Relaxed structures from a DFT study of interstitial Si at the Si core of the basal 90° Shockley partial in SiC (P63mc)

They can include metastable forms and reference structures, such as a clean host or a free molecule. Learned potentials proposed many of the starting structures, and made any amorphous part.

The defect in the dipole's cell (C448Si449, charge -1, net moment 1 μB), relaxed in r2SCAN:
897
Lattice="19.5527 -20.1928 -1.5565 17.7566 20.1928 1.5522 0 0 12.3107" pbc="T T T"
Si 8.975 -2.39 -0.185
C 8.891 -5.508 -0.063
C 17.592 -17.968 -0.005
Si 19.377 -17.345 -0.003
C 19.458 -15.452 -0.007
Si 15.938 -14.803 -0.008
Si 21.243 -14.827 -0.009
C 15.969 -12.911 -0.009
C 21.283 -12.924 -0.012
Si 14.201 -12.287 -0.011
Si 19.509 -12.293 -0.011
Si 24.852 -12.313 -0.02
C 14.201 -10.41 -0.013
C 19.517 -10.401 -0.012
C 24.863 -10.403 -0.016
Si 12.426 -9.8 -0.014
Si 17.737 -9.773 -0.012
Si 23.075 -9.768 -0.014
Si 28.439 -9.77 -0.018
C 12.408 -7.924 -0.019
C 17.713 -7.88 -0.012
C 23.058 -7.867 -0.014
C 28.456 -7.846 -0.013
Si 8.884 -7.358 -0.035
Si 14.166 -7.291 -0.013
Si 19.48 -7.246 -0.012
Si 24.837 -7.231 -0.015
Si 30.256 -7.222 -0.007
C 14.123 -5.413 -0.011
C 19.42 -5.356 -0.012
C 24.792 -5.343 -0.016
C 30.307 -5.318 0
Si 10.644 -4.893 -0.02
Si 5.417 -4.815 -0.02
Si 15.865 -4.754 -0.01
Si 26.634 -4.821 0.015
Si 21.182 -4.707 -0.015
Si 32.136 -4.707 0.006
C 10.652 -3.061 -0.011
C 5.503 -2.929 -0.018
C 15.76 -2.862 -0.004
C 21.044 -2.809 -0.02
C 32.326 -2.817 0.039
Si 13.978 -2.259 0
Si 3.805 -2.24 0.014
Si 19.232 -2.197 -0.012
Si 30.587 -2.132 0.046
Si 24.362 -2.01 -0.004
C 13.772 -0.371 0.024
C 19.02 -0.31 -0.009
C 36.037 -0.307 0.004
C 30.747 -0.246 -0.016
Si 26.515 -2.608 0.138
C 4.067 -0.347 0.075
Si 5.938 0.242 0.124
Si 11.982 0.225 0.068
Si 27.141 0.528 0.347
Si 9.403 0.201 1.201
C 8.078 -3.031 1.363
Si 25.046 0.539 1.385
C 8.964 2.092 1.413
C 20.242 -17.981 1.54
C 22.122 -15.468 1.532
C 16.808 -15.436 1.532
Si 23.92 -14.853 1.523
Si 18.584 -14.813 1.53
C 13.323 -12.889 1.53
C 18.622 -12.916 1.528
C 23.953 -12.942 1.522
Si 16.853 -12.289 1.528
Si 22.176 -12.3 1.527
C 11.546 -10.417 1.526
C 16.856 -10.404 1.527
C 22.187 -10.401 1.528
C 27.542 -10.416 1.523
Si 9.772 -9.812 1.523
Si 15.08 -9.786 1.527
Si 20.403 -9.767 1.527
Si 25.761 -9.761 1.524
C 9.764 -7.947 1.511
C 15.057 -7.901 1.525
C 20.382 -7.868 1.528
C 25.765 -7.843 1.525
Si 11.527 -7.332 1.525
Si 16.817 -7.264 1.527
Si 22.158 -7.231 1.525
Si 27.57 -7.223 1.546
C 6.262 -5.458 1.516
C 11.506 -5.47 1.528
C 16.761 -5.378 1.529
C 22.101 -5.336 1.524
Si 8.033 -4.88 1.457
Si 13.237 -4.793 1.527
Si 18.512 -4.73 1.528
Si 23.874 -4.673 1.518
Si 29.42 -4.669 1.543
C 2.911 -2.874 1.545
C 13.16 -2.902 1.538
C 18.387 -2.836 1.53
Si 6.381 -2.36 1.527
Si 11.392 -2.316 1.524
Si 16.59 -2.22 1.538
Si 21.863 -2.172 1.545
C 21.637 -0.284 1.527
C 33.412 -0.287 1.529
Si 19.852 0.333 1.539
Si 35.192 0.332 1.541
Si 29.988 0.405 1.535
C 14.368 2.174 1.548
C 19.695 2.226 1.539
C 24.89 2.396 1.54
Si 5.184 2.795 1.546
Si 10.746 2.754 1.514
Si 16.138 2.82 1.543
Si 21.437 2.881 1.539
Si 31.865 2.888 1.547
C 5.249 4.695 1.536
C 10.684 4.655 1.53
C 16.057 4.71 1.54
C 21.377 4.762 1.545
C 31.923 4.776 1.547
Si 7.055 5.305 1.508
Si 12.464 5.311 1.538
Si 17.827 5.355 1.54
Si 28.42 5.446 1.545
C 7.077 7.226 1.526
C 12.443 7.22 1.54
C 17.793 7.25 1.541
C 23.109 7.292 1.547
C 28.421 7.315 1.543
Si 10.655 7.848 1.538
Si 16.01 7.866 1.542
Si 21.335 7.891 1.543
Si 26.647 7.912 1.547
C 10.663 9.762 1.543
C 16.01 9.759 1.545
C 21.327 9.768 1.542
C 26.642 9.774 1.538
Si 14.234 10.395 1.546
Si 19.558 10.396 1.544
Si 24.867 10.381 1.539
C 24.867 12.249 1.535
C 19.577 12.285 1.547
Si 21.352 12.897 1.543
C 21.399 14.779 1.545
C 27.593 -5.329 1.565
C 23.667 -2.774 1.553
C 29.579 -2.77 1.575
Si 33.21 -2.181 1.564
C 11.149 -0.426 1.59
C 1.363 -0.319 1.558
C 16.369 -0.334 1.555
Si 3.163 0.301 1.572
Si 14.554 0.281 1.58
C 3.36 2.193 1.554
C 30.095 2.293 1.565
Si 26.651 2.992 1.594
C 26.652 4.85 1.572
Si 23.131 5.415 1.551
C 14.264 12.298 1.552
Si 16.051 12.924 1.551
C 16.119 14.816 1.556
Si 17.912 15.447 1.554
C 18.041 17.341 1.562
Si 16.298 17.99 1.564
Si 27.87 -1.982 1.764
C 6.751 -0.524 1.76
C 28.212 -0.153 1.75
C 8.28 -0.53 2.474
Si 8.811 -2.361 2.906
Si 8.883 -7.344 3.045
C 8.88 -5.484 3.02
Si 10.618 -4.837 3.048
Si 24.668 -2.111 3.021
C 24.377 -0.231 2.982
C 30.85 -0.248 3.047
Si 22.523 0.364 3.036
Si 7.94 2.717 2.972
C 7.953 4.639 3.026
C 17.584 -17.967 3.075
Si 19.372 -17.344 3.076
C 19.454 -15.451 3.071
Si 15.947 -14.79 3.072
Si 21.241 -14.826 3.069
C 15.975 -12.903 3.069
C 21.281 -12.924 3.066
Si 14.204 -12.287 3.071
Si 19.508 -12.293 3.068
Si 24.854 -12.314 3.058
C 14.203 -10.412 3.067
C 19.516 -10.4 3.067
C 24.866 -10.403 3.063
Si 12.428 -9.804 3.065
Si 17.736 -9.774 3.067
Si 23.084 -9.757 3.064
Si 28.439 -9.774 3.069
C 12.414 -7.934 3.059
C 17.712 -7.881 3.067
C 28.458 -7.857 3.084
C 23.076 -7.843 3.063
Si 14.168 -7.292 3.062
Si 19.48 -7.247 3.066
Si 24.862 -7.194 3.059
Si 30.25 -7.218 3.083
C 14.125 -5.414 3.062
C 19.42 -5.357 3.067
C 24.835 -5.275 3.054
C 30.289 -5.303 3.097
Si 5.418 -4.82 3.066
Si 15.864 -4.753 3.068
Si 21.182 -4.709 3.065
Si 32.119 -4.707 3.087
Si 26.645 -4.62 3.066
C 5.51 -2.943 3.074
C 10.575 -2.942 3.054
C 15.754 -2.859 3.073
C 21.028 -2.818 3.078
C 32.252 -2.813 3.105
C 26.602 -2.688 3.1
Si 13.968 -2.253 3.082
Si 3.802 -2.249 3.083
Si 19.226 -2.201 3.076
Si 30.495 -2.116 3.109
C 3.984 -0.351 3.114
C 13.684 -0.37 3.137
C 19.011 -0.316 3.071
C 36.034 -0.305 3.092
Si 5.772 0.239 3.148
Si 0.524 0.319 3.103
Si 17.221 0.31 3.083
Si 32.592 0.356 3.071
C 6.071 2.13 3.069
C 11.653 2.116 3.085
C 17.05 2.203 3.079
C 22.332 2.254 3.071
C 32.719 2.252 3.087
C 27.521 2.397 3.149
Si 2.493 2.829 3.097
Si 13.442 2.779 3.087
Si 18.803 2.846 3.076
Si 24.054 2.935 3.09
Si 34.491 2.865 3.084
Si 29.281 2.997 3.096
C 13.37 4.676 3.079
C 18.726 4.732 3.078
C 24.016 4.808 3.095
C 29.297 4.85 3.086
Si 9.756 5.275 3.064
Si 15.149 5.332 3.08
Si 20.486 5.38 3.081
Si 25.773 5.448 3.103
Si 31.068 5.428 3.085
C 9.757 7.202 3.075
C 15.12 7.234 3.081
C 20.455 7.267 3.081
C 25.762 7.315 3.089
Si 7.978 7.859 3.069
Si 13.332 7.854 3.082
Si 18.678 7.878 3.081
Si 23.989 7.907 3.084
Si 29.306 7.909 3.083
C 13.337 9.757 3.085
C 18.673 9.764 3.082
C 23.982 9.773 3.079
Si 11.559 10.408 3.085
Si 16.901 10.395 3.084
Si 22.211 10.391 3.08
C 11.585 12.325 3.094
C 16.928 12.292 3.088
C 22.22 12.27 3.081
Si 13.383 12.938 3.094
Si 18.708 12.915 3.087
Si 23.993 12.866 3.074
C 13.447 14.832 3.104
C 18.77 14.804 3.092
Si 20.553 15.426 3.088
Si 15.255 15.46 3.1
C 15.404 17.354 3.115
Si 18.937 17.977 3.102
Si 11.811 0.215 3.185
Si 27.892 0.598 3.453
Si 8.341 0.211 4.294
C 8.063 -3.011 4.496
Si 29.986 0.535 4.497
C 8.794 2.079 4.503
C 20.239 -17.98 4.613
C 22.121 -15.466 4.606
C 16.804 -15.44 4.611
Si 23.919 -14.851 4.598
Si 18.581 -14.815 4.611
C 13.319 -12.898 4.609
C 18.621 -12.918 4.608
C 23.952 -12.94 4.597
Si 16.852 -12.289 4.609
Si 22.176 -12.296 4.603
C 11.547 -10.417 4.604
C 16.856 -10.404 4.607
C 22.189 -10.395 4.603
C 27.538 -10.417 4.602
Si 9.772 -9.814 4.598
Si 15.079 -9.784 4.606
Si 20.406 -9.763 4.605
Si 25.761 -9.753 4.601
C 9.764 -7.949 4.584
C 15.056 -7.899 4.604
C 20.389 -7.862 4.604
C 25.764 -7.827 4.603
Si 11.526 -7.33 4.589
Si 16.816 -7.263 4.605
Si 22.167 -7.221 4.602
Si 27.554 -7.182 4.612
C 6.263 -5.465 4.598
C 11.504 -5.465 4.581
C 16.76 -5.378 4.606
C 22.119 -5.322 4.6
C 27.549 -5.252 4.622
Si 8.025 -4.872 4.556
Si 13.242 -4.805 4.601
Si 18.511 -4.731 4.605
Si 23.902 -4.661 4.595
Si 29.358 -4.61 4.617
C 2.918 -2.869 4.625
C 13.174 -2.924 4.61
C 18.379 -2.839 4.609
C 23.796 -2.76 4.581
C 29.368 -2.637 4.621
Si 11.41 -2.369 4.624
Si 6.385 -2.301 4.61
Si 16.588 -2.222 4.614
Si 21.927 -2.17 4.591
Si 33.172 -2.18 4.631
C 1.382 -0.319 4.65
C 16.38 -0.335 4.619
C 21.665 -0.29 4.568
C 33.389 -0.287 4.627
Si 14.578 0.283 4.638
Si 19.866 0.328 4.594
Si 35.181 0.333 4.63
Si 25.1 0.393 4.577
C 3.375 2.188 4.638
C 14.383 2.176 4.621
C 19.7 2.222 4.61
C 24.942 2.293 4.62
C 30.141 2.391 4.633
Si 10.677 2.681 4.598
Si 5.205 2.781 4.63
Si 16.145 2.823 4.618
Si 21.444 2.869 4.609
Si 31.893 2.929 4.628
C 10.65 4.615 4.609
C 5.256 4.686 4.617
C 16.061 4.712 4.617
C 21.378 4.755 4.615
C 26.65 4.844 4.646
C 31.939 4.803 4.624
Si 7.062 5.292 4.588
Si 12.447 5.291 4.615
Si 17.829 5.357 4.617
Si 23.128 5.421 4.621
Si 28.42 5.442 4.634
C 7.079 7.219 4.604
C 12.435 7.208 4.618
C 17.794 7.25 4.619
C 23.106 7.296 4.621
C 28.421 7.312 4.625
Si 10.653 7.847 4.615
Si 16.011 7.867 4.619
Si 21.334 7.893 4.619
Si 26.647 7.913 4.624
C 10.663 9.759 4.621
C 16.01 9.759 4.622
C 21.327 9.769 4.619
C 26.642 9.774 4.615
Si 14.235 10.396 4.624
Si 19.558 10.395 4.621
Si 24.868 10.384 4.616
C 14.266 12.299 4.631
C 19.578 12.284 4.624
C 24.868 12.254 4.612
Si 16.053 12.923 4.629
Si 21.352 12.897 4.621
C 16.121 14.815 4.636
C 21.4 14.777 4.624
Si 17.914 15.447 4.634
C 18.044 17.344 4.645
Si 16.3 17.991 4.648
Si 27.377 -2.057 4.683
C 6.599 -0.405 4.689
Si 3.193 0.297 4.672
Si 26.656 2.985 4.669
C 11.018 -0.539 4.834
C 26.876 -0.22 4.771
C 9.479 -0.559 5.514
Si 8.975 -2.39 5.971
C 19.456 -15.452 6.149
Si 21.242 -14.826 6.146
C 15.967 -12.914 6.146
C 21.282 -12.923 6.143
Si 14.201 -12.287 6.148
Si 19.509 -12.293 6.145
Si 24.852 -12.31 6.135
C 14.201 -10.411 6.144
C 19.518 -10.4 6.143
C 24.865 -10.397 6.14
Si 12.426 -9.8 6.142
Si 17.738 -9.773 6.145
Si 23.083 -9.754 6.142
Si 28.435 -9.764 6.14
C 12.407 -7.924 6.136
C 17.715 -7.879 6.143
C 23.074 -7.843 6.142
C 28.449 -7.835 6.147
Si 8.884 -7.358 6.121
Si 14.165 -7.291 6.142
Si 19.483 -7.245 6.143
Si 24.859 -7.192 6.143
Si 30.247 -7.212 6.142
C 8.891 -5.508 6.093
C 14.122 -5.413 6.145
C 19.425 -5.354 6.142
C 24.828 -5.28 6.144
C 30.279 -5.298 6.142
Si 10.644 -4.893 6.135
Si 5.418 -4.815 6.136
Si 15.863 -4.755 6.146
Si 21.189 -4.706 6.137
C 10.652 -3.061 6.145
C 5.505 -2.929 6.138
C 21.054 -2.812 6.126
Si 19.238 -2.2 6.138
Si 24.628 -2.108 6.15
Si 30.4 -2.112 6.149
C 19.025 -0.314 6.141
C 24.212 -0.253 6.085
C 30.66 -0.222 6.1
Si 22.466 0.354 6.115
Si 32.51 0.361 6.143
C 11.679 2.117 6.14
C 22.325 2.251 6.141
Si 7.951 2.721 6.091
Si 24.047 2.941 6.143
C 7.956 4.642 6.126
Si 9.756 5.279 6.144
Si 7.976 7.859 6.147
C 17.586 -17.969 6.151
Si 19.373 -17.346 6.153
Si 15.933 -14.807 6.15
Si 32.105 -4.697 6.152
Si 26.627 -4.613 6.177
C 15.755 -2.863 6.152
C 32.199 -2.792 6.153
C 26.564 -2.686 6.227
Si 13.975 -2.259 6.155
Si 3.808 -2.24 6.169
C 13.77 -0.371 6.179
C 4.069 -0.347 6.231
C 36.037 -0.306 6.16
Si 11.981 0.225 6.224
Si 0.517 0.321 6.175
Si 17.217 0.309 6.159
C 6.102 2.139 6.185
C 17.049 2.202 6.157
C 32.702 2.249 6.167
C 27.495 2.368 6.218
Si 2.489 2.832 6.171
Si 13.454 2.791 6.151
Si 18.806 2.842 6.151
Si 29.261 2.937 6.188
Si 34.482 2.86 6.167
C 13.374 4.683 6.154
C 18.727 4.73 6.154
C 24.013 4.812 6.15
C 29.286 4.813 6.174
Si 15.152 5.335 6.154
Si 20.488 5.376 6.154
Si 31.058 5.413 6.166
Si 25.77 5.455 6.174
C 9.757 7.204 6.152
C 15.121 7.235 6.157
C 20.456 7.264 6.157
C 25.76 7.319 6.164
Si 13.332 7.853 6.156
Si 18.679 7.877 6.158
Si 23.988 7.909 6.159
Si 29.306 7.91 6.163
C 13.337 9.755 6.16
C 18.674 9.763 6.16
C 23.982 9.774 6.155
Si 11.56 10.406 6.161
Si 16.902 10.394 6.162
Si 22.211 10.391 6.158
C 11.588 12.32 6.169
C 16.931 12.29 6.166
C 22.221 12.27 6.159
Si 13.384 12.939 6.17
Si 18.71 12.915 6.164
Si 23.994 12.863 6.153
C 13.444 14.836 6.178
C 18.773 14.803 6.168
Si 20.555 15.428 6.166
Si 15.25 15.46 6.175
C 15.378 17.357 6.183
Si 18.945 17.978 6.181
Si 5.939 0.242 6.28
Si 27.146 0.549 6.498
Si 9.402 0.201 7.357
C 8.078 -3.032 7.519
Si 25.049 0.551 7.548
Si 8.034 -4.881 7.613
C 8.963 2.092 7.569
C 20.24 -17.982 7.693
C 22.121 -15.468 7.686
C 16.805 -15.44 7.687
Si 23.919 -14.852 7.678
Si 18.58 -14.815 7.686
C 13.323 -12.895 7.687
C 18.621 -12.918 7.683
C 23.953 -12.941 7.676
Si 16.851 -12.293 7.685
Si 22.177 -12.297 7.68
C 11.547 -10.418 7.682
C 16.855 -10.407 7.682
C 22.189 -10.395 7.68
C 27.539 -10.415 7.676
Si 9.772 -9.814 7.679
Si 15.079 -9.786 7.683
Si 20.405 -9.765 7.682
Si 25.761 -9.753 7.679
C 9.763 -7.948 7.666
C 15.057 -7.902 7.68
C 20.386 -7.865 7.682
C 25.763 -7.828 7.682
Si 11.527 -7.332 7.681
Si 16.817 -7.264 7.682
Si 22.162 -7.225 7.681
Si 27.555 -7.185 7.689
C 6.263 -5.459 7.672
C 11.506 -5.47 7.683
C 16.761 -5.378 7.683
C 22.106 -5.33 7.68
C 27.562 -5.262 7.701
Si 13.236 -4.794 7.683
Si 18.513 -4.73 7.68
Si 23.88 -4.668 7.678
Si 29.403 -4.663 7.7
C 2.911 -2.874 7.699
C 13.159 -2.902 7.694
C 18.385 -2.837 7.677
C 23.72 -2.775 7.654
C 29.478 -2.771 7.721
Si 6.381 -2.361 7.683
Si 11.391 -2.316 7.68
Si 16.589 -2.221 7.689
Si 21.896 -2.171 7.664
Si 33.189 -2.182 7.677
Si 27.662 -2.078 7.732
C 11.149 -0.426 7.746
C 1.364 -0.319 7.712
C 16.368 -0.334 7.706
C 21.649 -0.288 7.664
C 33.387 -0.287 7.67
Si 3.164 0.301 7.727
Si 14.553 0.281 7.734
Si 19.86 0.33 7.681
Si 35.178 0.332 7.69
Si 29.922 0.376 7.712
C 3.36 2.192 7.71
C 14.368 2.174 7.702
C 19.7 2.224 7.688
C 30.076 2.272 7.726
C 24.885 2.404 7.696
Si 5.184 2.795 7.701
Si 10.746 2.754 7.67
Si 16.138 2.82 7.696
Si 21.444 2.872 7.682
Si 31.85 2.877 7.713
Si 26.639 3.019 7.742
C 5.249 4.695 7.692
C 10.683 4.655 7.685
C 16.057 4.71 7.694
C 21.38 4.757 7.692
C 31.917 4.769 7.705
C 26.647 4.869 7.717
Si 7.055 5.305 7.664
Si 12.464 5.312 7.693
Si 17.827 5.355 7.693
Si 23.132 5.416 7.695
Si 28.422 5.445 7.713
C 7.076 7.226 7.682
C 12.441 7.221 7.696
C 17.794 7.249 7.696
C 23.109 7.293 7.696
C 28.422 7.315 7.702
Si 10.653 7.849 7.693
Si 16.011 7.866 7.697
Si 21.336 7.891 7.695
Si 26.648 7.912 7.703
C 10.659 9.764 7.697
C 16.011 9.758 7.7
C 21.328 9.768 7.697
C 26.643 9.774 7.693
Si 14.235 10.393 7.7
Si 19.559 10.395 7.699
Si 24.867 10.381 7.694
C 24.867 12.249 7.69
C 14.268 12.295 7.703
C 19.579 12.284 7.702
Si 16.054 12.922 7.704
Si 21.353 12.897 7.699
C 16.122 14.814 7.708
C 21.401 14.778 7.701
Si 17.914 15.446 7.708
C 18.044 17.341 7.713
Si 16.301 17.99 7.712
C 28.134 -0.231 7.836
C 6.751 -0.525 7.915
C 8.28 -0.531 8.629
C 26.458 -2.666 9.101
Si 8.811 -2.361 9.062
C 24.326 -0.212 9.132
Si 7.94 2.717 9.127
C 17.585 -17.97 9.228
Si 19.37 -17.346 9.229
C 19.454 -15.452 9.225
Si 15.937 -14.802 9.227
Si 21.24 -14.826 9.223
C 15.972 -12.911 9.225
C 21.281 -12.924 9.219
Si 14.203 -12.291 9.226
Si 19.508 -12.293 9.222
Si 24.854 -12.314 9.212
C 14.203 -10.414 9.223
C 19.516 -10.401 9.22
C 24.866 -10.402 9.216
Si 12.429 -9.804 9.22
Si 17.736 -9.775 9.221
Si 23.082 -9.758 9.22
Si 28.439 -9.771 9.214
C 12.414 -7.934 9.214
C 17.712 -7.881 9.221
C 28.459 -7.852 9.215
C 23.073 -7.846 9.221
Si 8.883 -7.345 9.201
Si 14.168 -7.292 9.217
Si 19.48 -7.247 9.22
Si 24.857 -7.194 9.222
Si 30.257 -7.225 9.224
C 8.88 -5.484 9.176
C 14.126 -5.414 9.217
C 19.419 -5.357 9.22
C 24.822 -5.28 9.221
C 30.304 -5.325 9.23
Si 5.418 -4.82 9.221
Si 10.618 -4.837 9.204
Si 15.865 -4.752 9.222
Si 21.18 -4.709 9.216
Si 32.135 -4.717 9.226
Si 26.615 -4.599 9.225
C 5.509 -2.943 9.23
C 10.575 -2.942 9.211
C 15.756 -2.858 9.228
C 21.03 -2.815 9.2
C 32.32 -2.837 9.205
Si 13.969 -2.253 9.237
Si 3.8 -2.25 9.239
Si 19.227 -2.199 9.214
Si 24.595 -2.1 9.156
Si 30.579 -2.147 9.195
C 19.01 -0.314 9.214
C 30.849 -0.289 9.165
C 36.026 -0.306 9.238
Si 17.22 0.31 9.232
Si 22.496 0.373 9.182
Si 32.568 0.354 9.225
C 6.071 2.129 9.224
C 11.653 2.116 9.24
C 17.05 2.204 9.231
C 32.712 2.245 9.243
C 22.318 2.262 9.225
Si 13.442 2.779 9.242
Si 18.803 2.846 9.226
Si 34.481 2.862 9.242
Si 24.032 2.963 9.237
C 7.953 4.639 9.181
C 13.37 4.677 9.234
C 18.727 4.733 9.23
C 24.008 4.826 9.243
C 29.298 4.83 9.248
Si 9.756 5.276 9.22
Si 15.15 5.332 9.235
Si 20.487 5.38 9.23
Si 31.063 5.417 9.247
C 9.756 7.203 9.23
C 15.12 7.234 9.236
C 20.456 7.267 9.234
C 25.762 7.317 9.245
Si 7.976 7.86 9.223
Si 13.332 7.854 9.236
Si 18.679 7.878 9.235
Si 23.988 7.907 9.238
Si 29.307 7.907 9.241
C 13.337 9.757 9.239
C 18.673 9.764 9.237
C 23.981 9.772 9.234
Si 11.56 10.409 9.235
Si 16.901 10.395 9.239
Si 22.211 10.391 9.236
C 11.586 12.324 9.236
C 16.929 12.291 9.243
C 22.22 12.27 9.237
Si 13.383 12.938 9.238
Si 18.708 12.915 9.242
Si 23.993 12.866 9.23
C 13.445 14.831 9.237
C 18.771 14.804 9.245
Si 20.553 15.425 9.242
Si 15.251 15.46 9.243
C 15.391 17.356 9.237
C 3.984 -0.351 9.269
C 13.685 -0.37 9.292
Si 5.772 0.239 9.303
Si 11.811 0.215 9.34
Si 0.52 0.318 9.254
C 27.49 2.44 9.27
Si 2.491 2.829 9.251
Si 29.275 2.956 9.28
Si 25.771 5.451 9.258
Si 18.937 17.977 9.254
Si 27.822 0.642 9.518
Si 8.341 0.211 10.449
Si 27.151 -1.781 10.556
Si 29.823 0.25 10.65
C 9.765 -7.95 10.739
Si 11.526 -7.33 10.744
Si 27.565 -7.202 10.746
C 11.505 -5.465 10.736
C 27.574 -5.279 10.743
Si 8.024 -4.872 10.712
C 8.063 -3.011 10.652
C 23.706 -2.756 10.712
Si 21.875 -2.166 10.73
C 28.909 -1.592 10.658
C 21.633 -0.28 10.72
Si 19.847 0.333 10.745
Si 24.99 0.49 10.724
C 8.794 2.079 10.658
Si 7.062 5.292 10.743
C 20.24 -17.98 10.767
C 22.121 -15.466 10.76
C 16.807 -15.441 10.766
Si 23.919 -14.851 10.753
Si 18.582 -14.815 10.765
C 13.318 -12.902 10.764
C 18.622 -12.918 10.762
C 23.952 -12.941 10.751
Si 16.852 -12.291 10.762
Si 22.176 -12.3 10.756
C 11.547 -10.418 10.759
C 16.856 -10.405 10.761
C 22.186 -10.402 10.756
C 27.541 -10.417 10.752
Si 9.772 -9.814 10.753
Si 15.08 -9.784 10.76
Si 20.404 -9.767 10.759
Si 25.762 -9.759 10.754
C 15.056 -7.899 10.758
C 20.383 -7.866 10.758
C 25.765 -7.838 10.756
Si 16.816 -7.263 10.76
Si 22.159 -7.228 10.759
C 6.263 -5.465 10.754
C 16.76 -5.377 10.761
C 22.104 -5.33 10.757
Si 13.243 -4.805 10.757
Si 18.512 -4.73 10.76
Si 23.88 -4.667 10.757
Si 29.417 -4.643 10.771
C 2.912 -2.868 10.779
C 13.175 -2.924 10.766
C 18.387 -2.836 10.759
C 29.786 -2.768 10.792
Si 11.412 -2.369 10.78
Si 6.384 -2.301 10.765
Si 16.592 -2.22 10.767
Si 33.198 -2.187 10.774
C 6.599 -0.405 10.845
C 1.378 -0.319 10.802
C 16.383 -0.334 10.773
C 33.393 -0.291 10.773
Si 3.191 0.296 10.826
Si 14.579 0.283 10.792
Si 35.178 0.331 10.78
C 3.374 2.187 10.793
C 14.384 2.177 10.775
C 19.689 2.226 10.764
C 30.116 2.284 10.798
C 24.889 2.358 10.773
Si 10.677 2.682 10.753
Si 5.204 2.781 10.784
Si 16.146 2.823 10.772
Si 21.429 2.883 10.761
Si 31.851 2.882 10.788
Si 26.638 2.978 10.819
C 10.651 4.615 10.764
C 5.256 4.685 10.771
C 16.062 4.712 10.772
C 21.374 4.765 10.769
C 26.646 4.842 10.803
C 31.931 4.778 10.78
Si 12.447 5.291 10.77
Si 17.83 5.357 10.771
Si 23.125 5.428 10.777
Si 28.42 5.433 10.789
C 7.079 7.218 10.759
C 12.435 7.209 10.773
C 17.795 7.251 10.774
C 23.106 7.3 10.777
C 28.421 7.308 10.78
Si 10.653 7.848 10.769
Si 16.012 7.867 10.774
Si 21.333 7.894 10.774
Si 26.648 7.91 10.782
C 10.663 9.762 10.773
C 16.01 9.76 10.777
C 21.326 9.769 10.775
C 26.642 9.772 10.771
Si 14.234 10.397 10.777
Si 19.558 10.396 10.777
Si 24.868 10.382 10.772
C 14.264 12.301 10.78
C 19.577 12.285 10.78
C 24.868 12.253 10.768
Si 16.052 12.925 10.781
Si 21.351 12.896 10.777
C 16.118 14.818 10.784
C 21.399 14.777 10.779
Si 17.912 15.448 10.785
C 18.039 17.345 10.791
Si 16.292 17.99 10.788
C 26.716 -0.026 10.863
C 11.018 -0.539 10.989
C 9.48 -0.559 11.669
C 24.12 -0.168 12.24
Si 7.951 2.721 12.246
Si 0.516 0.32 12.329
Si 17.215 0.31 12.317
Si 22.398 0.4 12.277
Si 32.536 0.361 12.303
C 6.101 2.139 12.34
C 11.68 2.117 12.295
C 17.047 2.203 12.314
C 32.714 2.247 12.323
C 22.295 2.282 12.303
Si 2.489 2.832 12.325
Si 13.455 2.791 12.306
Si 18.802 2.844 12.309
Si 29.266 2.909 12.318
Si 34.484 2.86 12.319
Si 24.026 2.961 12.308
C 7.956 4.642 12.281
C 13.375 4.683 12.309
C 18.727 4.731 12.311
C 24.005 4.824 12.316
C 29.284 4.801 12.325
Si 9.757 5.279 12.299
Si 15.153 5.335 12.31
Si 20.487 5.379 12.312
Si 25.771 5.446 12.335
Si 31.054 5.404 12.315
C 9.758 7.205 12.307
C 15.122 7.235 12.312
C 20.456 7.267 12.314
C 25.761 7.314 12.323
Si 7.978 7.859 12.301
Si 13.334 7.854 12.311
Si 18.678 7.878 12.314
Si 23.988 7.906 12.317
Si 29.306 7.908 12.315
C 13.339 9.756 12.314
C 18.672 9.764 12.316
C 23.982 9.772 12.312
Si 11.561 10.405 12.315
Si 16.9 10.396 12.317
Si 22.211 10.39 12.314
C 11.589 12.317 12.32
C 16.927 12.293 12.321
C 22.22 12.269 12.314
Si 13.384 12.937 12.323
Si 18.707 12.916 12.319
Si 23.994 12.863 12.308
C 13.45 14.831 12.329
C 18.769 14.805 12.323
Si 20.552 15.428 12.321
Si 15.255 15.46 12.327
C 15.397 17.355 12.331
Si 18.937 17.978 12.335
C 27.488 2.356 12.378
